Relaxed point defects in PbBi2O4 (C2/m)

Each is one defect in a periodic cell, named by the atoms that it adds and removes. Nearby atoms may have rearranged, and its site needn't be the most stable one. Unless it was free, the lattice is the bulk crystal's, which may come from another functional.

One O vacancy (Bi18O35Pb9, charge +2), loosely relaxed in r2SCAN+rVV10:
62
Lattice="8.0927 0 7.8072 0.2721 8.4092 -8.082 -0.2721 8.4092 8.082" pbc="T T T"
O 1.535 10.098 -4.108
O 1.543 6.638 -3.998
Pb 5.55 8.411 -2.928
Bi 2.693 11.354 -2.792
Bi 2.628 5.435 -2.563
O 4.037 6.777 -1.719
O 4.086 10.08 -1.715
O 0.726 10.074 -1.398
O 1.2 6.886 -1.329
Bi 5.518 5.888 -0.196
Bi 5.605 10.956 -0.238
Pb 2.803 8.439 -0.124
Bi 0.286 11.097 0.327
O 4.273 6.989 1.119
O 4.387 9.9 1.102
O 1.636 1.388 1.206
O 7.085 10.043 1.24
O 6.97 6.727 1.309
O 1.525 15.22 1.333
O 1.389 6.764 1.488
O 1.598 10.033 1.621
Bi 0.155 2.855 2.524
Bi 2.832 5.525 2.544
Pb 5.59 8.422 2.477
Bi 2.946 11.439 2.542
Pb -0.012 8.36 2.75
Bi 0.053 13.919 2.664
O 6.888 11.762 3.642
O 4.026 3.449 3.857
O 6.796 5.028 3.914
O 4.041 6.688 3.917
O 4.025 10.184 3.851
O 1.279 11.88 3.889
O 1.258 4.992 4.033
O 4.196 13.072 4.282
Pb 8.11 8.245 5.078
Bi 5.265 11.374 5.087
Bi 8.029 2.915 5.151
Bi 8.005 13.85 5.207
Bi 5.194 5.496 5.289
Pb 2.513 8.449 5.267
O 6.607 6.772 6.342
O 6.547 1.532 6.445
O 1.03 6.716 6.463
O 1.127 10.098 6.458
O 6.458 15.338 6.539
O 3.864 10.019 6.581
O 3.668 7.084 6.763
Bi 8.056 5.839 7.823
Bi 2.475 5.873 7.982
Pb 5.263 8.383 7.963
Bi 2.569 10.934 7.985
O 6.913 9.966 9.006
O 6.798 6.824 9.219
O 4.022 10.01 9.532
O 3.977 6.716 9.56
Bi 5.483 5.479 10.479
Bi 5.365 11.359 10.507
Pb 2.527 8.396 10.737
O 6.585 10.18 11.817
O 6.602 6.635 11.897
Pb 7.816 8.383 15.851

One Bi vacancy (Bi17O36Pb9, charge -3), loosely relaxed in r2SCAN+rVV10:
62
Lattice="8.0927 0 7.8072 0.2721 8.4092 -8.082 -0.2721 8.4092 8.082" pbc="T T T"
O 1.319 6.687 -4.104
O 2.179 9.445 -3.745
Pb 5.566 8.309 -2.872
Pb 0.175 8.643 -2.838
Bi 2.834 11.144 -2.798
Bi 2.612 5.656 -2.687
O 4.228 10.067 -1.551
O 4.019 6.926 -1.545
O 1.16 7.15 -1.364
O 1.141 10.23 -1.35
Bi 5.729 10.975 -0.178
Bi 0.018 5.895 -0.084
Bi 5.437 5.958 -0.045
Pb 2.762 8.591 -0.009
O 1.836 0.804 1.024
O 6.907 9.785 1.067
O 4.397 7.315 1.161
O 4.28 10.268 1.267
O 1.517 14.834 1.268
O 6.967 6.698 1.426
O 1.542 6.771 1.419
O 1.41 10.346 1.643
Bi 2.827 5.447 2.511
Bi 2.885 11.565 2.533
Pb 5.609 8.672 2.554
Bi 0.002 13.782 2.639
Bi 5.691 13.81 2.558
Pb 2.939 16.443 2.58
Pb 0.052 8.399 2.676
O 4.206 3.34 3.828
O 4.074 6.567 3.83
O 6.735 4.897 3.875
O 1.295 5.001 3.906
O 3.921 13.925 3.913
O 3.967 10.407 3.98
O 6.386 12.301 4.098
O 1.343 12.012 4.161
Bi 8.042 13.783 5.101
Bi 7.998 2.91 5.238
Pb 2.465 8.402 5.242
Bi 5.148 5.385 5.27
Bi 4.931 11.567 5.509
O 6.596 6.623 6.29
O 6.588 1.461 6.386
O 1.066 6.776 6.412
O 6.49 10.434 6.357
O 3.707 6.935 6.496
O 1.038 10.023 6.47
O 6.442 15.064 6.518
O 3.695 9.819 6.678
Bi 2.504 5.729 7.794
Pb 5.313 8.265 7.821
Pb 8.042 16.697 7.809
Bi 7.989 11.123 7.864
Bi 2.492 10.73 8.12
O 6.973 9.72 9.021
O 4.025 6.507 9.159
O 6.916 6.797 9.188
O 4.094 9.963 9.561
Bi 5.466 11.318 10.46
O 6.729 10.182 11.775
O 6.671 6.688 11.886

One Bi vacancy (Bi17O36Pb9, charge -2, atomic moments summing to 0.9 μB), loosely relaxed in r2SCAN+rVV10:
62
Lattice="8.0927 0 7.8072 0.2721 8.4092 -8.082 -0.2721 8.4092 8.082" pbc="T T T"
O 1.34 6.672 -4.097
O 2.192 9.472 -3.759
Pb 5.559 8.338 -2.91
Pb 0.177 8.635 -2.845
Bi 2.841 11.16 -2.797
Bi 2.624 5.625 -2.682
O 4.064 6.875 -1.574
O 4.289 10.096 -1.589
O 1.192 7.147 -1.367
O 1.164 10.187 -1.342
Bi 5.796 10.892 -0.182
Bi 0.02 5.913 -0.078
Bi 5.467 5.961 -0.072
Pb 2.779 8.575 -0.026
O 1.765 0.795 0.987
O 6.973 9.629 1.025
O 4.379 7.222 1.189
O 1.439 14.939 1.232
O 4.359 10.238 1.275
O 7.023 6.744 1.372
O 1.522 6.822 1.423
O 1.445 10.258 1.624
Bi 2.836 5.5 2.515
Bi 2.891 11.5 2.536
Pb 5.612 8.587 2.576
Bi 0.001 13.799 2.648
Bi 5.669 13.793 2.552
Pb 2.897 16.45 2.584
Pb 0.023 8.386 2.688
O 4.166 3.396 3.809
O 6.733 4.935 3.835
O 4.112 6.609 3.826
O 3.886 13.905 3.873
O 1.333 5.148 3.991
O 4.007 10.389 3.981
O 1.312 11.955 4.135
O 6.446 12.332 4.155
Bi 8.024 13.819 5.099
Bi 7.998 2.899 5.199
Pb 2.466 8.442 5.238
Bi 5.166 5.427 5.265
Bi 4.966 11.541 5.516
O 6.607 6.669 6.289
O 6.675 1.332 6.411
O 6.499 10.383 6.358
O 0.979 6.942 6.518
O 3.667 6.915 6.48
O 1.023 10.028 6.469
O 6.509 15.234 6.605
O 3.686 9.834 6.683
Bi 2.457 5.77 7.803
Pb 5.29 8.261 7.839
Pb 8.048 16.67 7.804
Bi 8.003 11.069 7.862
Bi 2.454 10.736 8.112
O 6.947 9.713 9.037
O 3.994 6.472 9.164
O 6.891 6.781 9.203
O 4.028 9.965 9.565
Bi 5.418 11.31 10.455
O 6.646 10.181 11.791
O 6.611 6.701 11.896

One Pb vacancy (Bi18O36Pb8, charge -2), loosely relaxed in r2SCAN+rVV10:
62
Lattice="8.0927 0 7.8072 0.2721 8.4092 -8.082 -0.2721 8.4092 8.082" pbc="T T T"
O 1.467 6.659 -4.055
O 1.507 10.148 -4.085
Pb 5.664 8.42 -2.843
Bi 2.685 5.488 -2.71
Bi 2.726 11.312 -2.72
O 4.088 6.758 -1.69
O 4.147 10.076 -1.674
O 1.239 9.966 -1.395
O 1.156 6.969 -1.324
Bi 5.61 5.887 -0.16
Pb 2.828 8.402 -0.106
Bi 5.688 10.912 -0.135
Bi 0.041 10.963 0.013
O 4.411 9.804 1.111
O 1.549 1.486 1.236
O 4.313 6.892 1.174
O 1.482 15.226 1.303
O 6.933 6.691 1.425
O 7.016 10.058 1.415
O 1.44 6.711 1.492
O 1.511 10.094 1.508
Bi 2.83 5.443 2.546
Pb 5.627 8.384 2.516
Bi 2.902 11.39 2.516
Bi 0.124 2.884 2.553
Bi 0.082 13.911 2.579
Pb 0.045 8.389 2.708
O 6.848 11.836 3.777
O 4.077 3.359 3.858
O 6.774 4.934 3.887
O 4.034 6.59 3.913
O 4.065 10.225 3.888
O 1.32 11.875 3.912
O 4.013 13.454 3.939
O 1.245 4.986 4.021
Pb 8.051 8.424 5.093
Bi 8.012 2.897 5.221
Bi 5.194 5.422 5.285
Pb 2.472 8.431 5.287
Bi 5.267 11.373 5.256
Bi 7.971 13.932 5.25
O 6.587 6.716 6.291
O 6.66 10.108 6.307
O 1.079 6.76 6.387
O 1.162 10.12 6.375
O 6.612 1.587 6.499
O 3.786 9.921 6.626
O 6.545 15.326 6.569
O 3.687 7.009 6.688
Bi 8.058 5.856 7.79
Bi 2.409 5.908 7.935
Pb 5.268 8.411 7.907
Bi 2.486 10.915 7.963
O 6.943 9.845 9.123
O 6.857 6.847 9.198
O 3.949 6.742 9.475
O 4.011 10.05 9.49
Bi 5.369 5.503 10.522
Bi 5.41 11.327 10.51
Pb 2.431 8.391 10.643
O 6.583 6.668 11.89
O 6.625 10.153 11.855

One interstitial O atom (Bi18O37Pb9, charge -2), loosely relaxed in r2SCAN+rVV10:
64
Lattice="8.0927 0 7.8072 0.2721 8.4092 -8.082 -0.2721 8.4092 8.082" pbc="T T T"
O 1.447 6.718 -4.056
O 2.318 9.559 -3.832
Pb 5.642 8.361 -2.853
Pb 0.115 8.597 -2.783
Bi 2.946 11.195 -2.72
Bi 2.529 5.53 -2.596
O 4.04 6.687 -1.58
O 4.321 10.007 -1.584
O 1.247 10.255 -1.445
O 1.13 7.349 -1.296
Bi 5.509 5.872 -0.057
Bi 5.68 11.016 -0.068
Bi 2.729 2.711 0.032
Pb 2.811 8.558 -0.03
Bi 0.013 11.138 0.017
Pb 0.042 16.762 0.031
O 4.374 12.937 0.687
O 4.34 7.014 1.27
O 7.015 9.847 1.339
O 4.372 10.066 1.333
O 1.834 14.808 1.342
O 1.548 1.66 1.438
O 7.051 6.723 1.393
O 1.463 10.215 1.416
O 1.408 6.799 1.572
Bi 2.788 5.458 2.624
Pb 5.523 8.462 2.638
Bi 8.186 11.161 2.589
Bi 2.948 11.494 2.566
Pb 0.051 8.578 2.716
Bi 0.111 13.855 2.668
O 6.393 12.103 3.652
O 4.213 3.57 3.834
O 6.762 5.031 3.902
O 1.204 4.763 3.979
O 4.044 10.294 4.033
O 3.873 6.617 4.071
O 1.104 11.748 4.084
O 3.751 13.291 4.125
Bi 8.023 13.911 5.197
Bi 7.936 2.89 5.305
Bi 5.241 5.525 5.344
Pb 2.509 8.516 5.415
Bi 5.067 11.587 5.369
O 6.545 7 6.16
O 0.96 6.907 6.288
O 6.629 10.27 6.297
O 6.742 1.239 6.481
O 1.077 10.142 6.669
O 3.719 10.164 6.722
O 6.501 15.248 6.653
O 3.6 7.048 7.003
Bi 2.387 5.524 7.723
Bi 8.07 6.041 7.81
Pb 5.365 8.638 7.762
O 6.777 7.069 9.116
O 6.894 9.935 9.09
O 7.191 4.315 9.401
O 3.986 10.266 9.541
Bi 5.591 5.512 10.415
Bi 5.497 11.506 10.507
Pb 2.659 8.504 10.592
O 6.842 6.711 11.891
O 6.472 10.215 11.891

One interstitial Bi atom (Bi19O36Pb9, charge +5), loosely relaxed in r2SCAN+rVV10:
64
Lattice="8.0927 0 7.8072 0.2721 8.4092 -8.082 -0.2721 8.4092 8.082" pbc="T T T"
O 1.6 6.661 -4.181
O 1.501 10.184 -4.125
Bi 2.575 5.429 -2.803
Pb 0.106 8.409 -2.756
Bi 2.702 11.337 -2.764
O 4.197 6.582 -1.796
O 4.16 10.092 -1.689
O 1.348 9.864 -1.353
O 1.207 6.864 -1.346
Bi 5.576 11.04 -0.173
Pb 2.702 8.422 -0.059
Bi 0.053 10.948 -0.053
Bi 6.01 7.648 0.326
O 1.583 1.346 1.141
O 4.629 6.09 1.093
O 4.496 9.786 1.188
O 7.11 10.085 1.196
O 1.472 15.374 1.201
O 1.286 6.789 1.532
O 1.445 9.993 1.453
O 7.087 7.393 2.12
Bi 2.76 11.429 2.414
Bi 0.18 2.948 2.525
Bi 2.802 5.489 2.616
Bi -0.031 14.075 2.553
Pb -0.046 8.465 2.727
Pb 2.767 16.77 2.663
Pb 5.816 9.226 3.006
O 6.779 11.594 3.549
O 3.919 3.374 3.657
O 1.143 12.024 3.716
O 4.032 6.728 3.91
O 3.737 10.342 3.923
O 1.177 4.881 4.023
O 6.888 4.952 4.045
O 4.08 13.217 3.997
Pb 5.274 0.376 5.04
Bi 7.977 3.06 5.034
Bi 5.237 11.357 5.142
Pb 2.594 8.44 5.181
Bi 5.236 5.626 5.28
Bi 8.087 13.862 5.252
O 6.474 7.053 6.331
O 1.13 6.786 6.391
O 6.66 9.965 6.39
O 6.574 1.724 6.451
O 1.194 10.057 6.462
O 3.994 9.981 6.6
O 3.79 7.356 6.981
Bi 4.717 13.404 7.434
O 6.629 14.242 7.483
Bi 7.957 6.001 7.848
Pb 0.041 8.564 7.773
Pb 5.419 8.623 7.774
Bi 2.58 10.864 7.957
Bi 2.599 5.974 8.062
O 6.624 7.227 9.04
O 6.794 9.906 9.049
O 4.121 9.844 9.31
O 3.875 6.709 9.721
Bi 5.313 11.363 10.377
Bi 5.378 5.55 10.676
O 6.437 10.28 11.825
O 6.534 6.701 12.129

One interstitial Bi atom (Bi19O36Pb9, charge +3), loosely relaxed in r2SCAN+rVV10:
64
Lattice="8.0927 0 7.8072 0.2721 8.4092 -8.082 -0.2721 8.4092 8.082" pbc="T T T"
O 1.307 6.687 -4.062
O 1.264 10.29 -4.114
Bi 2.565 5.648 -2.656
O 3.984 6.912 -1.766
O 4.117 10.172 -1.615
O 0.253 9.838 -1.537
O 1.114 6.782 -1.217
Bi 5.423 5.82 -0.341
Pb 2.763 8.522 -0.184
Bi 5.585 11.025 -0.159
Bi 0.037 11.12 0.076
Bi 0.044 5.715 0.279
O 4.293 7.048 0.976
O 4.377 9.845 1.154
O 1.662 1.136 1.313
O 6.91 6.371 1.307
O 1.496 10.198 1.385
O 7.119 10.336 1.437
O 1.515 15.057 1.381
O 1.479 6.747 1.619
Bi 0.502 2.942 2.192
Pb 5.612 8.173 2.395
Bi 3.042 11.363 2.373
Bi 2.967 5.479 2.513
Bi 0.046 13.741 2.601
Pb 0.036 8.442 2.71
Pb 2.843 16.529 2.684
O 7.47 12.399 3.37
O 3.926 3.215 3.739
O 4.341 6.607 3.771
O 4.617 10.559 3.763
O 3.976 13.591 3.939
O 6.943 4.938 4.001
O 1.874 11.358 4.205
O 1.739 5.143 4.285
Bi 7.039 10.546 4.409
Pb 5.308 0.12 5.181
Bi 8.177 2.753 5.206
Bi 2.419 3.01 5.217
Bi 5.142 5.232 5.244
Pb 7.752 7.593 5.165
Bi 7.989 13.954 5.182
Pb 2.478 8.165 5.254
Bi 4.149 11.636 5.465
O 6.29 11.873 5.95
O 6.62 1.669 6.539
O 6.568 6.189 6.547
O 3.788 6.778 6.531
O 6.465 15.29 6.514
O 1.065 6.882 6.641
O 3.792 9.703 6.555
O 1.072 9.801 6.622
Pb 5.359 8.2 7.835
Bi 2.514 5.803 7.947
Pb 8.05 16.685 7.853
Bi 2.603 10.638 8.073
O 6.818 10.001 9.035
O 6.857 6.906 9.244
O 3.977 6.815 9.319
O 4.098 9.761 9.487
Bi 5.409 11.186 10.427
Bi 5.409 5.54 10.59
O 6.61 6.783 11.902
O 6.639 10.134 11.852

One interstitial Pb atom (Bi18O36Pb10, charge +4), loosely relaxed in r2SCAN+rVV10:
64
Lattice="8.0927 0 7.8072 0.2721 8.4092 -8.082 -0.2721 8.4092 8.082" pbc="T T T"
O 1.434 10.281 -4.09
O 1.262 6.654 -3.979
Bi 2.676 11.308 -2.663
Bi 2.619 5.606 -2.648
O 4.086 6.943 -1.681
O 4.111 9.986 -1.688
O 1.27 10.025 -1.337
O 1.233 7.145 -1.214
Bi 5.543 11.031 -0.361
Pb 2.87 8.468 0.004
O 7.058 6.363 1.029
O 4.324 6.556 1.119
O 5.24 9.625 1.106
O 1.695 1.206 1.266
O 1.486 15.073 1.427
O 1.38 6.699 1.557
O 1.406 10.217 1.616
Bi 0.901 3.154 2.322
Bi 2.89 5.443 2.482
Pb 5.747 7.409 2.593
Bi 2.817 11.466 2.615
Bi 5.606 13.844 2.56
Pb 0.011 8.375 2.72
Bi 0.115 13.733 2.657
Pb 2.777 16.504 2.757
Pb 6.442 10.329 3.022
O 6.575 5.348 3.648
O 4.012 3.299 3.782
O 3.69 13.888 3.765
O 4.161 10.285 3.886
O 1.147 4.818 3.965
O 3.944 6.539 3.978
O 1.435 11.925 4.127
O 6.23 12.391 4.256
Pb 5.313 0.024 5.121
Pb 8.109 8.426 5.148
Bi 7.94 13.832 5.161
Bi 8.108 2.843 5.304
Pb 2.486 8.228 5.259
Bi 5.228 5.466 5.39
Bi 4.85 11.378 5.617
O 6.522 10.307 6.21
O 6.511 6.955 6.403
O 6.547 15.365 6.425
O 6.673 1.607 6.538
O 1.193 9.996 6.477
O 1.098 6.836 6.636
O 3.871 6.803 6.641
O 3.888 9.422 6.794
Bi 5.253 14.181 7.606
Bi 8.087 5.921 7.828
Bi 8.019 10.929 7.804
Pb 8.051 16.618 7.837
Bi 2.487 5.822 7.999
Pb 5.275 8.162 7.989
Bi 2.685 10.656 8.051
O 6.97 9.369 8.738
O 6.647 6.811 9.125
O 3.907 6.966 9.269
O 4.263 9.775 9.46
O 6.944 3.434 9.567
Bi 5.364 11.297 10.568
O 6.673 6.641 11.819
O 6.732 10.223 11.827

One interstitial Pb atom (Bi18O36Pb10, charge +2), loosely relaxed in r2SCAN+rVV10:
64
Lattice="8.0927 0 7.8072 0.2721 8.4092 -8.082 -0.2721 8.4092 8.082" pbc="T T T"
O 1.482 6.572 -4.08
O 1.364 10.274 -4.115
Bi 2.64 5.506 -2.646
O 4.029 6.856 -1.787
O 4.067 10.161 -1.729
O 0.419 9.733 -1.396
O 1.149 6.573 -1.256
Bi 5.459 5.839 -0.302
Pb 2.718 8.49 -0.235
Bi 5.575 11.004 -0.245
Bi 0.088 11.101 0.091
Bi 0.015 5.733 0.335
O 4.267 7.06 0.989
O 4.361 9.889 1.071
O 1.668 1.135 1.271
O 6.931 6.479 1.286
O 7.12 10.349 1.337
O 1.509 10.076 1.449
O 1.51 15.015 1.387
O 1.462 6.863 1.581
Bi 0.45 2.963 2.237
Pb 5.576 8.288 2.382
Bi 2.951 11.339 2.438
Bi 2.944 5.558 2.469
Bi 0.058 13.734 2.561
Pb 0.034 8.496 2.749
Pb 2.845 16.548 2.657
O 7.424 12.407 3.354
O 3.937 3.378 3.737
O 4.298 6.655 3.755
O 4.228 10.302 3.84
O 1.449 11.678 4.047
O 4.15 13.381 3.98
O 7.025 5.297 4.074
O 1.654 5.261 4.207
Pb 7.178 10.341 4.538
Pb 5.31 0.03 5.145
Pb 7.793 7.364 5.072
Bi 8.057 13.897 5.138
Bi 8.107 2.858 5.213
Bi 2.448 3.038 5.216
Bi 5.104 5.305 5.246
Pb 2.482 8.191 5.228
Bi 4.363 11.558 5.536
O 6.403 11.79 6.155
O 6.544 1.503 6.533
O 3.819 6.766 6.474
O 1.051 9.932 6.536
O 6.489 15.271 6.51
O 6.538 6.207 6.646
O 1.108 6.892 6.642
O 3.739 9.657 6.644
Pb 5.384 8.212 7.843
Pb 8.028 16.683 7.826
Bi 2.537 5.814 7.943
Bi 2.558 10.69 8.065
O 6.824 10.049 9.072
O 3.959 6.84 9.282
O 6.86 6.988 9.29
O 4.087 9.855 9.526
Bi 5.404 11.249 10.389
Bi 5.492 5.473 10.594
O 6.615 6.729 11.926
O 6.566 10.232 11.87

O in place of one Bi atom (Bi17O37Pb9, charge +1), loosely relaxed in r2SCAN+rVV10:
63
Lattice="8.0927 0 7.8072 0.2721 8.4092 -8.082 -0.2721 8.4092 8.082" pbc="T T T"
O 1.356 6.624 -4.018
O 1.414 10.294 -3.964
Bi 2.658 5.623 -2.587
Bi 2.768 11.254 -2.631
O 4.015 9.762 -1.734
O 4.225 6.923 -1.567
O 1.591 7.286 -1.429
O 1.488 10.02 -0.977
Bi 5.687 5.909 -0.238
Pb 2.895 8.312 -0.157
Bi 5.526 10.892 -0.175
Pb 0.064 0.077 0.043
O 4.164 9.605 1.008
O 4.347 6.899 1.077
O 1.749 1.544 1.344
O 7.042 6.797 1.318
O 6.953 10.116 1.304
O 1.561 15.338 1.35
O 1.803 7.378 1.615
O 1.296 10.219 1.88
Bi 2.774 5.695 2.443
Bi 5.544 13.894 2.451
Bi 0.069 3.019 2.632
Bi 5.685 3.006 2.621
Pb 5.529 8.363 2.554
Bi 0.051 13.872 2.639
Bi 2.833 11.436 2.675
Pb 0.182 8.433 2.858
O 6.727 11.917 3.683
O 6.768 4.942 3.807
O 1.126 5.101 3.842
O 4.071 3.146 3.913
O 3.945 6.658 3.916
O 4.053 10.202 3.94
O 3.918 13.696 3.967
O 1.41 12.026 4.162
Pb 8.176 8.448 5.099
Bi 8.039 13.933 5.143
Bi 8.122 2.988 5.313
Pb 2.586 8.407 5.287
Bi 5.309 11.354 5.278
Bi 5.252 5.658 5.401
O 6.194 7.452 5.909
O 6.823 10.226 6.212
O 6.56 1.614 6.46
O 1.137 6.713 6.484
O 6.647 15.403 6.501
O 1.264 10.145 6.55
O 4.059 9.663 6.744
O 3.757 6.994 6.779
Pb 5.333 8.175 7.889
O 5.776 5.095 7.953
Bi 8.031 10.811 7.978
Bi 2.507 5.888 8.071
Bi 2.812 10.836 8.07
O 6.477 6.243 8.536
O 7.114 9.065 8.782
O 4 7.002 9.444
O 4.325 9.827 9.427
Pb 2.565 8.405 10.779
O 6.639 6.643 11.755
O 6.834 10.292 11.828
Pb 5.126 8.417 13.201

O in place of one Bi atom (Bi17O37Pb9, charge +3), loosely relaxed in r2SCAN+rVV10:
63
Lattice="8.0927 0 7.8072 0.2721 8.4092 -8.082 -0.2721 8.4092 8.082" pbc="T T T"
O 1.687 6.598 -4.095
O 1.422 10.167 -4.026
Pb 0.257 8.392 -2.621
Bi 2.736 5.58 -2.495
O 4.506 6.54 -1.948
O 4.294 10.009 -1.863
O 1.783 7.113 -1.248
O 1.513 9.837 -1.141
Bi 5.702 5.858 -0.182
Bi 5.581 10.72 -0.249
Bi 0.073 10.916 0.038
Pb 2.594 8.373 0.25
O 4.247 6.911 0.901
O 4.202 9.657 0.966
O 1.276 15.539 1.087
O 1.509 1.375 1.197
O 7.159 9.701 1.151
O 1.41 9.912 1.51
O 6.883 6.608 1.585
O 2.023 7.485 2.177
Bi 5.55 13.791 2.381
Bi 0.062 2.793 2.543
Bi 2.749 5.542 2.512
Pb 5.509 8.264 2.569
Bi 2.829 11.359 2.567
Pb 2.761 16.735 2.672
Pb -0.038 8.428 2.815
Bi 0.065 13.847 2.751
O 3.804 3.177 3.545
O 6.732 11.611 3.547
O 4.116 6.397 3.895
O 3.988 10.166 3.857
O 1.206 11.674 3.925
O 4.073 13.035 3.89
O 1.208 4.982 4.012
O 7.089 4.97 4.165
Bi 8.004 2.966 5.105
Bi 5.255 11.384 5.102
Bi 8.034 13.936 5.138
Pb 2.602 8.363 5.163
Bi 2.544 2.895 5.266
Bi 5.354 5.694 5.446
O 6.127 7.572 5.722
O 0.948 6.953 6.397
O 6.783 10.05 6.391
O 6.75 1.384 6.538
O 1.135 9.826 6.606
O 3.948 9.867 6.57
O 6.721 15.564 6.829
O 3.745 7.086 6.888
Pb 5.422 8.625 7.605
Bi 2.365 5.954 7.986
Pb -0.171 8.539 7.962
Bi 2.576 10.801 7.954
O 6.204 6.908 8.732
O 7.613 7.044 8.883
O 6.75 9.842 9.066
O 4.065 9.761 9.283
O 3.591 6.504 9.71
Bi 5.272 11.249 10.379
O 6.498 6.55 11.829
O 6.386 10.323 11.909
Pb 5.095 8.372 13.172

O in place of one Bi atom (Bi17O37Pb9, charge -1), loosely relaxed in r2SCAN+rVV10:
63
Lattice="8.0927 0 7.8072 0.2721 8.4092 -8.082 -0.2721 8.4092 8.082" pbc="T T T"
O 1.341 6.704 -4.1
O 2.327 9.448 -3.671
Pb 5.587 8.436 -2.885
Pb 0.257 8.719 -2.888
Bi 2.858 11.224 -2.786
Bi 2.604 5.64 -2.671
O 4.152 6.78 -1.643
O 4.418 10.335 -1.605
O 1.252 7.137 -1.38
O 1.235 10.185 -1.283
Bi 0.014 5.944 -0.09
Bi 5.524 5.969 -0.088
Pb 2.824 8.55 -0.029
Pb 0.001 16.558 0.018
O 7.707 9.952 0.976
O 4.29 6.975 1.239
O 4.712 10.001 1.242
O 1.29 14.932 1.15
O 7.027 7.019 1.285
O 1.483 6.928 1.393
O 1.589 10.088 1.614
O 7.57 9.68 2.381
Bi 2.756 5.509 2.482
Bi 2.861 11.496 2.543
Bi 5.629 13.812 2.522
Pb 2.905 16.468 2.583
Pb 0.021 8.333 2.717
Pb 5.539 8.48 2.743
Bi -0.079 13.893 2.67
O 4.112 3.487 3.772
O 6.629 5.075 3.805
O 3.785 13.795 3.808
O 1.179 5.246 3.942
O 3.942 6.564 3.881
O 1.159 12.021 3.883
O 4.009 10.439 3.985
O 6.443 12.423 4.171
Bi 7.952 13.857 5.058
Bi 7.991 2.965 5.157
Pb 2.477 8.495 5.207
Bi 5.101 5.432 5.292
Bi 4.965 11.598 5.555
O 6.58 6.678 6.324
O 1.112 10.195 6.325
O 6.554 10.518 6.419
O 3.678 7.004 6.486
O 6.81 1.295 6.588
O 0.932 7.11 6.566
O 3.74 9.902 6.683
O 6.569 15.396 6.665
Bi 2.438 5.857 7.768
Pb 5.314 8.292 7.842
Bi 5.653 2.539 7.93
Bi 8.076 11.077 7.926
Bi 2.437 10.723 8.087
O 1.655 8.945 8.757
O 6.984 9.751 9.111
O 3.927 6.526 9.173
O 6.867 6.764 9.23
O 3.978 9.945 9.627
Bi 5.373 11.309 10.457
O 6.452 6.735 11.923
O 6.517 10.195 11.897

O in place of one Bi atom (Bi17O37Pb9, charge -3), loosely relaxed in r2SCAN+rVV10:
63
Lattice="8.0927 0 7.8072 0.2721 8.4092 -8.082 -0.2721 8.4092 8.082" pbc="T T T"
O 1.751 6.497 -4.316
O 1.586 10.182 -4.141
Pb 5.529 8.39 -2.931
Pb 0.142 8.302 -2.788
Bi 2.703 11.328 -2.711
Bi 2.602 5.438 -2.644
O 4.158 6.656 -1.809
O 4.135 10.002 -1.809
O 1.212 6.625 -1.645
O 1.29 9.867 -1.327
Bi 5.566 5.763 -0.3
Bi 5.473 10.821 -0.196
Bi 0.037 10.984 -0.025
Pb 2.305 8.084 0.14
O 4.278 6.615 1.098
O 4.228 9.693 1.062
O 1.597 1.471 1.212
O 1.634 15.378 1.166
O 7.03 6.626 1.251
O 7.003 9.988 1.311
O 1.365 10.003 1.506
Bi 5.565 3.086 2.4
Pb 5.467 8.193 2.486
Bi 2.877 11.226 2.51
Bi 0.134 13.783 2.529
Bi 0.077 2.878 2.569
Bi 2.656 5.542 2.616
O 1.984 7.499 2.566
Pb -0.012 8.678 2.977
O 7.066 5.068 3.848
O 6.863 11.661 3.779
O 4.238 13.092 3.757
O 3.928 3.518 3.855
O 4.076 6.397 3.923
O 4.008 10.052 3.896
O 1.184 11.711 3.885
O 1.077 4.846 4.074
Bi 8.004 2.994 5.195
Bi 5.216 11.302 5.209
Bi 5.429 5.661 5.34
Pb 2.634 8.262 5.28
Bi 7.931 13.8 5.262
O 6.058 7.604 5.439
O 6.695 10.142 6.37
O 6.533 1.503 6.524
O 1.077 6.589 6.456
O 1.074 10.091 6.455
O 6.507 15.39 6.56
O 3.816 6.72 6.724
O 3.827 9.855 6.68
Pb 5.578 8.405 7.818
Bi 2.538 5.752 8.039
Pb -0.265 8.427 8.042
Bi 2.564 10.934 7.951
O 7.754 7.29 8.174
O 6.802 10.158 9.218
O 4.017 6.591 9.535
O 7.192 7.062 9.521
O 3.976 10.119 9.526
Bi 5.509 5.353 10.455
Pb 2.604 8.367 10.639
O 6.511 6.538 11.947
O 6.327 10.403 11.975

O in place of one Bi atom (Bi17O37Pb9, charge -2, atomic moments summing to 0.9 μB), loosely relaxed in r2SCAN+rVV10:
63
Lattice="8.0927 0 7.8072 0.2721 8.4092 -8.082 -0.2721 8.4092 8.082" pbc="T T T"
O 1.648 6.612 -4.206
O 1.708 10.247 -4.126
Pb 5.556 8.374 -2.927
Bi 2.373 5.651 -2.436
O 4.108 6.699 -1.767
O 4.167 9.997 -1.761
O 1.152 7.033 -1.49
O 1.323 10.22 -1.328
Bi 5.564 5.798 -0.274
Bi 5.587 10.883 -0.21
Pb 2.624 8.403 0.056
O 4.315 6.752 1.095
O 4.327 9.86 1.121
O 1.63 1.465 1.237
O 1.644 15.345 1.228
O 7.041 6.657 1.265
O 7.069 10.014 1.289
O 1.374 10.077 1.566
O 1.929 7.453 2.239
Bi 5.702 13.653 2.39
Bi 2.719 5.58 2.505
Pb 5.525 8.31 2.506
Bi 0.148 2.899 2.581
Bi 2.834 11.351 2.582
Bi 0.126 13.837 2.59
Pb -0.042 8.434 2.848
O 4.137 3.431 3.818
O 6.916 11.604 3.811
O 6.998 5.059 3.861
O 4.009 6.444 3.916
O 3.969 10.095 3.9
O 4.224 13.034 3.934
O 1.126 4.889 4.017
O 1.206 11.781 3.974
Pb 8.168 8.576 5.031
Bi 8.024 2.946 5.236
Bi 5.207 11.333 5.168
Bi 7.976 13.753 5.229
Bi 5.41 5.681 5.306
Pb 2.545 8.278 5.256
Bi 2.559 2.986 5.357
O 6.039 7.631 5.422
O 6.708 10.077 6.425
O 6.574 1.466 6.495
O 1.058 6.598 6.469
O 1.113 10.062 6.464
O 6.496 15.366 6.549
O 3.744 6.876 6.743
O 3.813 9.767 6.668
Pb 5.448 8.409 7.665
Bi 8.06 11.003 7.893
Bi 2.552 5.781 8.038
O 6.868 6.54 8.006
Bi 2.595 10.897 7.966
Pb -0.253 8.378 8.062
O 6.864 9.725 9.131
O 7.163 6.491 9.389
O 4.055 10.049 9.465
O 4.037 6.598 9.572
Bi 5.4 11.382 10.49
Pb 2.624 8.359 10.682
O 6.524 6.439 11.907
O 6.529 10.279 11.92
